Relaxed structures from a DFT study of As on Al's site at the prismatic stacking fault on (11-20) in AlN (P63mc)

They can include metastable forms and reference structures, such as a clean host or a free molecule. Learned potentials proposed many of the starting structures, and made any amorphous part.

A guest at one site (Al119AsN120), relaxed in r2SCAN:
240
Lattice="9.9579 0 0 0 10.7633 0 -2.4895 0 23.4933" pbc="T T T"
Al 0.008 0.896 0.715
N 3.091 0.895 0.705
Al 4.993 0.899 0.709
N 8.069 0.901 0.723
N 0.597 4.487 0.722
Al 2.498 4.485 0.707
N 5.587 4.482 0.685
Al 7.484 4.484 0.718
Al 0.008 6.28 0.713
N 3.092 6.276 0.714
Al 4.996 6.275 0.712
N 8.069 6.28 0.715
N 0.601 9.866 0.718
Al 2.502 9.867 0.71
N 5.581 9.871 0.707
Al 7.48 9.868 0.718
N 3.082 3.57 2.236
Al 4.968 3.583 2.222
N 0.594 1.793 2.272
Al 2.495 1.788 2.257
N 5.586 1.792 2.266
Al 7.486 1.801 2.284
Al 0.023 3.585 2.271
N 8.08 3.6 2.292
N 0.597 7.169 2.272
Al 2.497 7.178 2.263
N 5.588 7.192 2.251
Al 7.485 7.175 2.271
Al 0.012 8.969 2.27
N 3.087 8.97 2.262
Al 4.99 8.969 2.255
N 8.076 8.971 2.272
N 5.462 4.549 3.708
Al 0.023 0.896 3.823
N 3.083 0.881 3.79
Al 4.968 0.861 3.796
N 8.08 0.909 3.846
N 0.735 4.48 3.829
Al 2.657 4.479 3.833
Al 7.351 4.5 3.799
Al 0.023 6.277 3.827
N 3.082 6.317 3.823
Al 4.968 6.319 3.804
N 8.08 6.255 3.825
N 5.586 9.844 3.808
N 0.598 9.866 3.83
Al 2.499 9.863 3.82
Al 7.483 9.866 3.826
N 5.464 1.659 5.38
N 0.736 1.793 5.38
Al 2.657 1.807 5.378
Al 7.353 1.768 5.379
As 0.011 3.581 5.376
N 3.215 3.59 5.379
Al 5.239 3.587 5.38
N 7.267 3.592 5.381
N 0.595 7.17 5.38
Al 2.497 7.191 5.378
N 5.585 7.171 5.38
Al 7.483 7.16 5.379
Al 0.004 8.964 5.379
N 3.092 8.982 5.38
Al 4.998 8.97 5.378
N 8.067 8.963 5.38
Al 0.022 0.887 6.932
N 8.081 0.915 6.911
N 0.731 4.47 6.925
Al 2.655 4.487 6.92
Al 0.02 6.267 6.928
N 3.081 6.323 6.934
N 8.079 6.262 6.934
N 5.586 9.835 6.95
N 0.597 9.859 6.928
Al 2.497 9.871 6.935
Al 7.482 9.875 6.929
Al 4.966 0.85 6.958
N 3.082 0.888 6.967
Al 7.346 4.51 6.958
Al 4.965 6.311 6.951
N 5.458 4.541 7.052
N 0.602 1.784 8.483
Al 2.495 1.808 8.502
N 5.593 1.782 8.486
Al 7.484 1.822 8.476
Al 0.02 3.562 8.489
N 3.088 3.578 8.518
Al 4.966 3.558 8.538
N 8.086 3.608 8.461
N 0.604 7.16 8.482
Al 2.497 7.199 8.497
N 5.595 7.18 8.504
Al 7.484 7.196 8.49
Al 0.011 8.948 8.49
Al 4.99 8.947 8.506
N 3.094 8.977 8.492
N 8.082 8.979 8.483
Al 0.014 0.892 10.011
Al 5.001 0.896 10.016
N 3.101 0.957 10.02
N 8.078 0.965 10.005
N 0.604 4.428 10.004
N 5.601 4.407 10.044
Al 2.5 4.489 10.018
Al 7.494 4.482 10.011
Al 0.012 6.279 10.014
N 3.103 6.337 10.012
Al 5.003 6.265 10.013
N 8.078 6.341 10.013
N 0.611 9.803 10.01
N 5.591 9.809 10.019
Al 2.509 9.87 10.016
Al 7.486 9.872 10.008
Al 2.508 0.893 11.82
Al 7.486 0.897 11.813
N 0.611 0.961 11.813
N 5.591 0.963 11.82
N 3.097 4.424 11.82
N 8.085 4.422 11.816
Al 0.019 4.49 11.816
Al 4.996 4.489 11.83
N 0.614 6.343 11.813
Al 2.511 6.278 11.817
N 5.588 6.343 11.82
Al 7.483 6.274 11.816
N 3.101 9.803 11.819
N 8.081 9.807 11.812
Al 0.018 9.87 11.815
Al 4.997 9.872 11.82
Al 0.011 1.816 13.334
N 3.098 1.786 13.344
Al 4.991 1.817 13.339
N 8.077 1.786 13.341
N 0.609 3.597 13.341
Al 2.5 3.567 13.338
Al 7.481 3.567 13.336
Al 0.011 7.198 13.334
N 3.098 7.168 13.344
Al 4.99 7.2 13.338
N 8.077 7.168 13.34
Al 2.5 8.948 13.338
Al 7.481 8.95 13.333
N 0.608 8.979 13.341
N 5.589 8.98 13.344
N 5.589 3.597 13.35
N 0.601 0.905 14.89
Al 2.499 0.888 14.895
N 5.58 0.905 14.893
Al 7.478 0.888 14.893
Al 0.01 4.495 14.893
N 3.09 4.478 14.892
Al 4.989 4.496 14.899
N 8.07 4.478 14.891
N 0.601 6.287 14.89
Al 2.499 6.269 14.894
N 5.58 6.288 14.893
Al 7.478 6.27 14.893
Al 0.01 9.877 14.893
N 3.09 9.86 14.892
Al 4.989 9.877 14.896
N 8.069 9.859 14.89
Al 0.011 1.797 16.443
N 3.091 1.792 16.443
Al 4.991 1.797 16.446
N 8.069 1.792 16.443
N 0.601 3.591 16.441
Al 2.501 3.586 16.443
N 5.581 3.591 16.446
Al 7.48 3.586 16.445
Al 0.012 7.179 16.443
N 3.091 7.174 16.442
Al 4.991 7.179 16.446
N 8.07 7.174 16.443
N 0.601 8.973 16.442
Al 2.501 8.968 16.444
N 5.58 8.973 16.444
Al 7.48 8.968 16.444
N 0.601 0.898 17.995
Al 2.501 0.896 17.996
N 5.58 0.898 17.999
Al 7.48 0.897 17.997
N -1.888 4.485 17.997
Al 0.011 4.487 17.994
N 3.091 4.485 17.994
Al 4.991 4.487 17.999
N 0.601 6.28 17.995
Al 2.501 6.278 17.996
N 5.58 6.28 17.998
Al 7.48 6.279 17.997
N -1.888 9.866 17.997
Al 0.011 9.868 17.996
N 3.091 9.866 17.996
Al 4.991 9.868 17.998
Al 0.011 1.795 19.547
N 3.091 1.794 19.547
N 0.601 3.588 19.545
Al 2.501 3.587 19.544
N -1.888 7.176 19.55
Al 0.012 7.177 19.548
N 3.091 7.177 19.547
N 0.601 8.97 19.547
Al 2.501 8.969 19.548
Al 7.48 8.97 19.55
N -1.888 1.794 19.55
Al 4.991 1.795 19.551
N 5.581 3.588 19.551
Al 7.48 3.588 19.55
Al 4.991 7.177 19.55
N 5.581 8.97 19.551
N 0.601 0.896 21.098
Al 2.501 0.896 21.099
N 5.581 0.898 21.105
Al 7.48 0.897 21.103
N -1.889 4.486 21.104
Al 0.011 4.486 21.097
N 3.092 4.486 21.092
Al 4.991 4.485 21.104
N 0.601 6.279 21.1
Al 2.502 6.279 21.099
N 5.581 6.28 21.104
Al 7.48 6.28 21.103
N -1.888 9.867 21.103
Al 0.012 9.867 21.1
N 3.091 9.867 21.099
Al 4.991 9.867 21.104
N 3.091 1.795 22.649
N 0.599 3.588 22.646
Al 2.501 3.588 22.639
N -1.888 1.794 22.658
Al 0.012 1.794 22.65
Al 4.99 1.795 22.659
N 5.584 3.587 22.658
Al 7.48 3.587 22.656
N -1.887 7.176 22.657
Al 0.014 7.175 22.654
N 3.09 7.177 22.65
Al 4.989 7.177 22.656
N 0.601 8.968 22.652
Al 2.502 8.97 22.652
N 5.581 8.971 22.658
Al 7.48 8.97 22.656

A guest at one site (Al119AsN120), relaxed in r2SCAN:
240
Lattice="9.9579 0 0 0 10.7633 0 -2.4895 0 23.4933" pbc="T T T"
Al 0.018 0.898 0.714
N 3.092 0.898 0.709
Al 4.993 0.9 0.714
N 8.076 0.902 0.714
N 0.598 4.476 0.703
Al 2.497 4.482 0.709
N 5.577 4.484 0.712
Al 7.476 4.486 0.709
Al 0.007 6.269 0.699
N 3.087 6.274 0.71
Al 4.985 6.278 0.711
N 8.064 6.278 0.709
N 0.605 9.87 0.694
Al 2.506 9.866 0.712
N 5.58 9.87 0.71
Al 7.478 9.873 0.707
Al 0.006 3.583 2.25
N 0.599 7.172 2.232
Al 0.005 8.948 2.223
N 0.604 1.79 2.283
Al 2.51 1.786 2.274
N 5.599 1.801 2.261
Al 7.494 1.798 2.27
N 3.083 3.586 2.265
Al 4.982 3.584 2.26
N 8.068 3.601 2.277
Al 2.498 7.178 2.26
N 5.574 7.176 2.263
Al 7.468 7.188 2.253
N 3.098 8.964 2.261
Al 4.992 8.973 2.266
N 8.064 8.973 2.253
Al 0.042 0.806 3.816
N 3.15 0.875 3.784
Al 5.021 0.888 3.809
N 8.086 0.906 3.827
Al 2.521 4.491 3.818
N 5.544 4.492 3.815
Al 7.433 4.529 3.793
N 0.605 4.584 3.757
Al -0.009 6.347 3.802
N 3.085 6.289 3.824
Al 4.978 6.294 3.821
N 8.053 6.305 3.816
N 0.6 9.773 3.764
Al 2.495 9.864 3.817
N 5.601 9.857 3.821
Al 7.496 9.866 3.821
N 0.796 1.282 5.388
Al 2.554 1.694 5.381
N 5.586 1.79 5.381
Al 7.481 1.791 5.38
As 0.003 3.573 5.366
N 3.056 3.56 5.378
Al 4.977 3.581 5.378
N 7.953 3.666 5.382
N 0.593 7.174 5.379
Al 2.493 7.186 5.378
N 5.573 7.177 5.381
Al 7.47 7.196 5.379
Al 0.029 8.976 5.379
N 3.09 8.977 5.38
Al 4.992 8.976 5.379
N 8.082 8.98 5.38
Al 0.038 0.789 6.947
Al 5.02 0.877 6.947
N 8.085 0.91 6.933
Al 2.517 4.495 6.931
N 5.541 4.485 6.943
Al -0.012 6.33 6.946
N 3.08 6.292 6.932
Al 4.973 6.284 6.933
N 8.052 6.31 6.942
N 5.601 9.848 6.937
Al 2.492 9.871 6.938
Al 7.494 9.872 6.936
N 3.152 0.879 6.976
Al 7.429 4.537 6.963
N 0.596 4.556 6.982
N 0.599 9.759 6.998
N 0.612 1.774 8.475
Al 2.51 1.803 8.486
N 5.605 1.79 8.495
Al 7.492 1.817 8.492
Al 0.002 3.551 8.507
N 3.087 3.592 8.485
Al 4.979 3.56 8.499
N 8.072 3.607 8.477
N 0.605 7.152 8.518
Al 2.496 7.195 8.5
N 5.579 7.165 8.492
Al 7.466 7.206 8.507
Al 0.005 8.919 8.539
N 3.104 8.97 8.495
Al 4.991 8.951 8.495
N 8.072 8.978 8.504
Al 0.027 0.892 10.016
Al 4.999 0.897 10.015
N 3.102 0.964 10.021
N 8.089 0.967 10.017
N 0.605 4.401 10.024
N 5.585 4.417 10.016
Al 2.502 4.478 10.017
Al 7.48 4.483 10.018
Al 0.01 6.255 10.024
N 3.095 6.33 10.015
Al 4.989 6.271 10.015
N 8.072 6.334 10.017
N 0.616 9.801 10.033
N 5.59 9.808 10.016
Al 2.513 9.868 10.016
Al 7.484 9.878 10.019
Al 2.508 0.893 11.821
Al 7.489 0.899 11.82
N 0.613 0.963 11.822
N 5.593 0.963 11.818
N 3.098 4.415 11.819
N 8.076 4.416 11.819
Al 0.014 4.476 11.827
Al 4.993 4.484 11.82
N 0.608 6.329 11.821
Al 2.504 6.268 11.819
N 5.586 6.337 11.817
Al 7.481 6.271 11.82
N 3.104 9.804 11.82
N 8.079 9.808 11.82
Al 0.018 9.874 11.826
Al 4.998 9.872 11.819
Al 0.011 1.813 13.342
N 3.099 1.783 13.347
Al 4.99 1.814 13.339
N 8.077 1.785 13.347
Al 2.5 3.562 13.341
N 5.586 3.595 13.345
Al 7.477 3.564 13.341
Al 0.01 7.194 13.337
N 3.095 7.164 13.342
Al 4.987 7.196 13.336
N 8.075 7.166 13.341
Al 2.5 8.946 13.337
Al 7.478 8.947 13.336
N 0.608 8.974 13.345
N 5.587 8.976 13.342
N 0.608 3.592 13.351
N 0.601 0.901 14.895
Al 2.499 0.884 14.896
N 5.579 0.902 14.893
Al 7.477 0.885 14.896
Al 0.008 4.493 14.898
N 3.089 4.476 14.893
Al 4.987 4.494 14.896
N 8.068 4.477 14.893
N 0.599 6.284 14.893
Al 2.497 6.267 14.895
N 5.578 6.285 14.891
Al 7.476 6.268 14.894
Al 0.009 9.873 14.896
N 3.09 9.856 14.892
Al 4.988 9.874 14.894
N 8.069 9.857 14.892
Al 0.011 1.794 16.446
N 3.09 1.79 16.444
Al 4.989 1.795 16.445
N 8.069 1.79 16.443
N 0.6 3.588 16.445
Al 2.5 3.583 16.445
N 5.579 3.589 16.443
Al 7.479 3.584 16.444
Al 0.01 7.176 16.445
N 3.089 7.171 16.443
Al 4.989 7.177 16.444
N 8.068 7.172 16.442
N 0.6 8.969 16.444
Al 2.5 8.965 16.445
N 5.579 8.97 16.442
Al 7.479 8.965 16.443
N 0.6 0.896 17.997
Al 2.5 0.894 17.997
N 5.579 0.896 17.997
Al 7.479 0.894 17.996
N -1.889 4.483 17.995
Al 0.01 4.484 17.997
N 3.09 4.483 17.997
Al 4.989 4.484 17.996
N 0.6 6.277 17.996
Al 2.5 6.276 17.996
N 5.579 6.278 17.995
Al 7.478 6.276 17.994
N -1.889 9.865 17.994
Al 0.01 9.866 17.996
N 3.09 9.864 17.996
Al 4.989 9.866 17.995
N -1.889 1.793 19.548
Al 0.011 1.793 19.549
N 3.09 1.793 19.549
Al 4.989 1.793 19.549
N 0.6 3.586 19.548
Al 2.5 3.586 19.549
N 5.579 3.587 19.548
Al 7.479 3.585 19.546
N -1.889 7.174 19.545
Al 0.01 7.175 19.548
N 3.089 7.175 19.548
Al 4.989 7.175 19.547
N 0.601 8.968 19.547
Al 2.5 8.968 19.548
N 5.579 8.968 19.546
Al 7.479 8.968 19.545
N 0.601 0.895 21.1
Al 2.5 0.896 21.101
N 5.58 0.896 21.101
Al 7.48 0.895 21.1
N -1.889 4.484 21.097
Al 0.011 4.484 21.1
N 3.09 4.485 21.1
Al 4.989 4.485 21.099
N 0.6 6.277 21.099
Al 2.499 6.278 21.1
N 5.578 6.278 21.099
Al 7.478 6.277 21.095
N -1.888 9.866 21.094
Al 0.011 9.865 21.099
N 3.09 9.866 21.1
Al 4.989 9.866 21.098
Al 7.478 3.583 22.645
N -1.891 7.173 22.645
Al 4.988 7.177 22.649
N 5.579 8.97 22.65
Al 7.48 8.969 22.643
N -1.887 1.793 22.651
Al 0.012 1.793 22.652
N 3.092 1.794 22.652
Al 4.991 1.794 22.654
N 0.601 3.586 22.652
Al 2.5 3.587 22.651
N 5.579 3.587 22.653
Al 0.01 7.175 22.651
N 3.089 7.176 22.653
N 0.601 8.967 22.651
Al 2.5 8.97 22.653

A guest at one site (Al119AsN120), relaxed in r2SCAN:
240
Lattice="9.9579 0 0 0 10.7633 0 -2.4895 0 23.4933" pbc="T T T"
N 0.608 4.493 0.603
Al 0.022 0.924 0.704
N 3.098 0.905 0.712
Al 4.997 0.903 0.715
N 8.08 0.909 0.716
Al 2.503 4.489 0.703
N 5.607 4.492 0.707
Al 7.502 4.493 0.706
Al 0.037 6.292 0.699
N 3.1 6.285 0.714
Al 5.001 6.281 0.716
N 8.089 6.286 0.713
N 0.609 9.905 0.697
Al 2.508 9.878 0.712
N 5.586 9.873 0.714
Al 7.484 9.879 0.712
Al 0.043 3.635 2.18
N 3.151 3.573 2.229
N 0.606 7.275 2.211
Al 0.011 9.021 2.244
N 0.606 1.816 2.276
Al 2.513 1.808 2.263
N 5.601 1.786 2.275
Al 7.496 1.8 2.272
Al 5.023 3.583 2.252
N 8.087 3.595 2.273
Al 2.501 7.188 2.263
N 5.605 7.183 2.264
Al 7.5 7.185 2.261
N 3.103 8.985 2.265
Al 4.999 8.972 2.266
N 8.069 8.99 2.27
N 0.786 4.735 3.403
Al 2.55 4.538 3.737
Al 0.039 6.34 3.743
Al 0.007 0.891 3.815
N 3.085 0.901 3.822
Al 4.983 0.891 3.816
N 8.069 0.904 3.841
N 5.586 4.484 3.827
Al 7.482 4.491 3.816
N 3.149 6.329 3.822
Al 5.02 6.296 3.821
N 8.083 6.28 3.825
N 0.6 9.871 3.827
Al 2.502 9.867 3.819
N 5.58 9.863 3.831
Al 7.479 9.865 3.828
N 0.604 1.675 5.448
Al 7.431 1.748 5.401
Al 2.52 1.784 5.384
N 5.541 1.776 5.389
As 0.009 3.579 5.371
N 3.051 3.602 5.356
Al 4.974 3.585 5.374
N 7.955 3.556 5.443
N 0.598 7.158 5.373
Al 2.504 7.174 5.368
N 5.592 7.172 5.394
Al 7.488 7.17 5.38
Al 0.013 8.96 5.378
N 3.083 8.975 5.385
Al 4.985 8.962 5.38
N 8.07 8.967 5.386
N 3.078 0.895 6.948
Al 4.97 0.871 6.945
Al 2.512 4.487 6.938
N 5.536 4.472 6.95
Al -0.004 6.276 6.935
N 3.074 6.283 6.935
Al 4.973 6.271 6.933
N 8.059 6.268 6.942
N 5.568 9.845 6.943
Al 2.489 9.863 6.938
Al 7.463 9.85 6.942
Al -0.02 0.825 6.989
N 8.046 0.881 6.955
Al 7.425 4.493 6.983
N 0.591 9.817 6.959
N 0.593 4.466 7.052
N 0.589 1.758 8.51
Al 2.484 1.8 8.503
N 5.569 1.772 8.495
Al 7.455 1.796 8.507
N 3.08 3.58 8.494
Al 4.967 3.551 8.506
N 8.051 3.579 8.511
N 0.597 7.144 8.497
Al 2.488 7.185 8.496
N 5.575 7.154 8.492
Al 7.466 7.182 8.501
Al -0.001 8.92 8.512
Al 4.978 8.935 8.499
N 3.087 8.966 8.493
N 8.065 8.96 8.497
Al -0.022 3.528 8.562
Al 0.003 0.868 10.034
N 3.086 0.946 10.021
Al 4.981 0.879 10.021
N 8.067 0.943 10.022
N 5.572 4.409 10.022
Al 2.493 4.473 10.024
Al 7.464 4.475 10.034
Al 0.005 6.253 10.023
N 3.085 6.327 10.016
Al 4.981 6.264 10.018
N 8.067 6.325 10.019
N 0.599 9.781 10.027
N 5.578 9.79 10.019
Al 2.496 9.854 10.021
Al 7.473 9.853 10.022
N 0.599 4.396 10.051
N 0.601 0.942 11.828
Al 2.496 0.88 11.825
N 5.579 0.948 11.821
Al 7.474 0.88 11.825
N 3.09 4.414 11.823
N 8.066 4.415 11.828
Al 0.004 4.481 11.842
Al 4.984 4.481 11.827
N 0.599 6.334 11.823
Al 2.495 6.266 11.823
N 5.579 6.334 11.818
Al 7.475 6.269 11.825
N 3.091 9.791 11.822
N 8.069 9.79 11.822
Al 0.007 9.851 11.831
Al 4.986 9.858 11.824
Al 0.002 1.805 13.344
N 3.089 1.776 13.345
Al 4.98 1.806 13.341
N 8.068 1.776 13.344
Al 2.492 3.557 13.343
N 5.577 3.587 13.346
Al 7.468 3.556 13.344
Al 0.002 7.189 13.345
N 3.09 7.158 13.345
Al 4.981 7.189 13.341
N 8.069 7.16 13.346
Al 2.493 8.938 13.344
Al 7.47 8.938 13.344
N 5.579 8.969 13.347
N 0.6 3.585 13.354
N 0.602 8.967 13.352
N 0.595 0.896 14.896
Al 2.493 0.88 14.9
N 5.573 0.897 14.893
Al 7.471 0.88 14.898
Al 0.003 4.487 14.902
N 3.084 4.471 14.893
Al 4.981 4.488 14.898
N 8.063 4.471 14.891
N 0.595 6.278 14.895
Al 2.493 6.261 14.899
N 5.573 6.279 14.893
Al 7.471 6.262 14.898
Al 0.004 9.87 14.901
N 3.084 9.852 14.894
Al 4.982 9.87 14.899
N 8.063 9.853 14.893
Al 0.008 1.792 16.448
N 3.087 1.787 16.444
Al 4.986 1.792 16.446
N 8.066 1.787 16.44
N 0.598 3.584 16.445
Al 2.497 3.58 16.448
N 5.576 3.585 16.442
Al 7.475 3.58 16.442
Al 0.008 7.174 16.448
N 3.087 7.169 16.443
Al 4.986 7.174 16.446
N 8.066 7.17 16.44
N 0.598 8.966 16.446
Al 2.497 8.962 16.449
N 5.576 8.967 16.444
Al 7.476 8.962 16.447
N 0.601 0.894 17.997
Al 2.5 0.893 18
N 5.579 0.894 17.996
Al 7.478 0.892 17.995
N -1.888 4.484 17.983
Al 0.011 4.484 17.996
N 3.09 4.483 17.994
Al 4.988 4.484 17.995
N 0.601 6.277 17.997
Al 2.5 6.275 17.999
N 5.579 6.277 17.996
Al 7.479 6.276 17.994
N -1.889 9.864 17.993
Al 0.01 9.865 17.999
N 3.09 9.864 17.997
Al 4.989 9.865 17.999
N -1.887 1.794 19.541
Al 0.013 1.795 19.549
N 3.093 1.793 19.548
Al 4.992 1.794 19.549
N 0.605 3.586 19.543
Al 2.503 3.587 19.549
N 5.581 3.587 19.542
Al 7.48 3.587 19.53
N -1.886 7.179 19.539
Al 0.013 7.177 19.549
N 3.093 7.176 19.547
Al 4.992 7.176 19.549
N 0.604 8.97 19.549
N 5.582 8.969 19.549
Al 7.482 8.969 19.547
Al 2.503 8.969 19.552
N 0.606 0.899 21.099
Al 2.505 0.898 21.103
N 5.584 0.898 21.1
Al 7.484 0.897 21.095
N -1.882 4.492 21.061
Al 0.017 4.488 21.094
N 3.095 4.489 21.095
Al 4.992 4.489 21.094
N 0.607 6.282 21.099
Al 2.506 6.281 21.103
N 5.585 6.281 21.1
Al 7.486 6.284 21.093
N -1.884 9.871 21.093
Al 0.016 9.869 21.102
N 3.095 9.868 21.101
Al 4.994 9.868 21.102
N -1.88 1.803 22.637
Al 0.021 1.804 22.65
N 0.616 3.593 22.641
N 5.582 3.589 22.64
Al 7.481 3.591 22.597
N -1.879 7.192 22.635
N 3.097 1.797 22.655
Al 4.995 1.799 22.652
Al 2.511 3.593 22.652
Al 0.018 7.181 22.652
N 3.099 7.18 22.654
Al 5.001 7.18 22.655
N 0.608 8.975 22.654
Al 2.507 8.972 22.656
N 5.587 8.977 22.656
Al 7.488 8.982 22.65

A guest at one site (Al119AsN120), relaxed in r2SCAN:
240
Lattice="9.9579 0 0 0 10.7633 0 -2.4895 0 23.4933" pbc="T T T"
As 0.009 0.895 0.719
N 3.214 0.898 0.719
Al 5.238 0.897 0.719
N 7.265 0.897 0.719
N 0.594 4.482 0.719
Al 2.496 4.498 0.719
N 5.583 4.484 0.719
Al 7.481 4.468 0.719
Al 0.002 6.276 0.719
N 3.091 6.289 0.719
Al 4.997 6.282 0.719
N 8.065 6.27 0.719
N 5.46 9.733 0.719
Al 7.35 9.837 0.719
N 0.733 9.871 0.719
Al 2.655 9.878 0.719
N 0.732 1.789 2.268
Al 2.655 1.788 2.263
Al 7.349 1.808 2.299
Al 0.021 3.587 2.27
N 3.081 3.625 2.275
Al 4.966 3.629 2.294
N 8.079 3.563 2.273
N 0.596 7.176 2.267
Al 2.497 7.172 2.278
N 5.585 7.154 2.29
Al 7.482 7.175 2.272
Al 4.966 8.933 2.302
Al 0.021 8.97 2.275
N 3.081 8.953 2.307
N 8.079 8.981 2.251
N 5.46 1.859 2.39
Al 0.021 0.893 3.826
N 8.079 0.91 3.805
N 0.595 4.477 3.826
Al 2.496 4.488 3.834
N 5.586 4.5 3.847
Al 7.483 4.485 3.826
Al 0.01 6.278 3.827
N 3.085 6.279 3.835
Al 4.989 6.278 3.843
N 8.074 6.281 3.826
N 0.592 9.865 3.825
Al 2.493 9.861 3.841
N 5.584 9.864 3.832
Al 7.484 9.874 3.813
N 3.08 0.88 3.861
Al 4.966 0.891 3.876
N 0.596 1.794 5.376
Al 2.496 1.796 5.39
N 5.585 1.789 5.414
Al 7.483 1.795 5.38
Al 0.006 3.587 5.384
N 3.09 3.588 5.385
Al 4.994 3.582 5.386
N 8.068 3.591 5.384
N 0.599 7.173 5.381
Al 2.5 7.178 5.387
N 5.579 7.177 5.392
Al 7.479 7.18 5.379
Al 0.006 8.966 5.382
N 3.089 8.97 5.393
Al 4.992 8.969 5.388
N 8.067 8.976 5.376
Al 0.009 0.887 6.932
N 3.087 0.905 6.944
Al 4.987 0.887 6.95
N 8.071 0.904 6.934
N 0.601 4.477 6.934
Al 2.501 4.494 6.934
N 5.578 4.478 6.941
Al 7.475 4.496 6.933
Al 0.008 6.269 6.932
N 3.089 6.285 6.939
Al 4.988 6.269 6.937
N 8.068 6.288 6.934
N 0.599 9.859 6.933
Al 2.499 9.876 6.938
N 5.579 9.859 6.943
Al 7.477 9.877 6.93
N 0.607 1.786 8.483
Al 2.499 1.816 8.496
N 5.588 1.786 8.497
Al 7.479 1.815 8.491
Al 0.01 3.567 8.491
N 3.097 3.596 8.487
Al 4.99 3.566 8.495
N 8.076 3.597 8.485
N 0.607 7.167 8.484
Al 2.5 7.197 8.493
N 5.587 7.167 8.489
Al 7.479 7.197 8.491
Al 0.01 8.948 8.49
Al 4.989 8.947 8.495
N 3.097 8.977 8.489
N 8.076 8.979 8.483
Al 0.017 0.894 10.009
Al 4.996 0.894 10.017
N 3.1 0.96 10.014
N 8.08 0.959 10.011
N 0.61 4.422 10.011
N 5.59 4.423 10.014
Al 2.507 4.489 10.011
Al 7.485 4.488 10.011
Al 0.017 6.276 10.01
N 3.1 6.342 10.013
Al 4.996 6.276 10.013
N 8.079 6.342 10.011
N 0.61 9.804 10.01
N 5.59 9.803 10.015
Al 2.507 9.869 10.012
Al 7.485 9.869 10.01
Al 2.506 0.893 11.815
Al 7.486 0.893 11.815
N 0.61 0.96 11.812
N 5.59 0.958 11.818
N 3.1 4.422 11.814
N 8.079 4.422 11.814
Al 0.017 4.488 11.814
Al 4.996 4.488 11.816
N 0.61 6.342 11.813
Al 2.507 6.276 11.815
N 5.59 6.342 11.816
Al 7.486 6.276 11.815
N 3.1 9.803 11.814
N 8.079 9.803 11.814
Al 0.017 9.869 11.813
Al 4.996 9.868 11.817
Al 0.01 1.816 13.332
N 3.098 1.786 13.338
Al 4.99 1.815 13.336
N 8.076 1.785 13.341
N 0.607 3.597 13.339
Al 2.5 3.566 13.333
N 5.587 3.596 13.341
Al 7.479 3.566 13.334
Al 0.01 7.197 13.333
N 3.097 7.167 13.34
Al 4.989 7.197 13.336
N 8.076 7.167 13.341
Al 2.5 8.947 13.333
Al 7.479 8.948 13.335
N 0.607 8.978 13.338
N 5.587 8.978 13.343
N 0.599 0.904 14.886
Al 2.498 0.887 14.887
N 5.579 0.904 14.891
Al 7.477 0.887 14.893
Al 0.009 4.495 14.891
N 3.089 4.477 14.887
Al 4.988 4.495 14.893
N 8.068 4.477 14.89
N 0.6 6.286 14.888
Al 2.498 6.268 14.891
N 5.579 6.286 14.891
Al 7.477 6.269 14.893
Al 0.008 9.876 14.89
N 3.089 9.858 14.887
Al 4.988 9.876 14.894
N 8.068 9.859 14.89
Al 0.01 1.797 16.438
N 3.091 1.792 16.431
Al 4.99 1.796 16.444
N 8.068 1.792 16.443
N 0.6 3.59 16.439
Al 2.5 3.585 16.439
N 5.579 3.591 16.443
Al 7.479 3.586 16.443
Al 0.01 7.178 16.441
N 3.09 7.173 16.438
Al 4.989 7.178 16.444
N 8.068 7.173 16.443
N 0.599 8.971 16.437
Al 2.5 8.966 16.439
N 5.579 8.972 16.444
Al 7.479 8.967 16.444
N 0.597 0.898 17.987
Al 2.499 0.896 17.979
N 5.582 0.897 17.999
Al 7.478 0.895 17.997
N -1.889 4.484 17.997
Al 0.013 4.485 17.994
N 3.088 4.485 17.991
Al 4.987 4.487 17.996
N 0.6 6.278 17.993
Al 2.5 6.278 17.992
N 5.579 6.281 17.998
Al 7.478 6.278 17.997
N -1.89 9.865 17.998
Al 0.011 9.867 17.991
N 3.089 9.866 17.99
Al 4.989 9.868 17.999
Al 0.006 1.794 19.541
N 3.096 1.791 19.519
N 0.601 3.586 19.548
Al 2.504 3.584 19.546
N 5.578 3.589 19.549
Al 7.474 3.589 19.547
Al 0.011 7.176 19.544
N 3.09 7.18 19.541
N 0.6 8.967 19.539
Al 2.502 8.971 19.543
Al 7.474 8.968 19.549
N -1.894 1.796 19.556
Al 4.993 1.793 19.552
N -1.89 7.175 19.551
Al 4.989 7.178 19.552
N 5.578 8.973 19.557
N 0.591 0.879 21.07
Al 2.476 0.892 21.055
N 5.589 0.909 21.126
Al 7.49 0.894 21.105
N -1.894 4.478 21.105
Al 0.006 4.487 21.097
N 3.097 4.501 21.085
Al 4.994 4.484 21.105
N 0.595 6.279 21.096
Al 2.499 6.279 21.089
N 5.584 6.28 21.106
Al 7.479 6.279 21.104
N -1.897 9.866 21.106
Al 0.004 9.86 21.091
N 3.095 9.865 21.099
Al 4.994 9.874 21.118
N 2.971 1.859 22.541
Al 4.86 1.808 22.633
Al 2.477 3.629 22.638
N 3.095 7.154 22.642
Al 2.476 8.934 22.63
N 0.591 8.953 22.624
N -1.757 1.79 22.664
Al 0.166 1.788 22.668
N 0.591 3.625 22.657
N 5.589 3.563 22.658
Al 7.49 3.587 22.661
N -1.893 7.176 22.664
Al 0.008 7.172 22.654
Al 4.992 7.175 22.659
N 5.589 8.98 22.68
Al 7.49 8.97 22.657
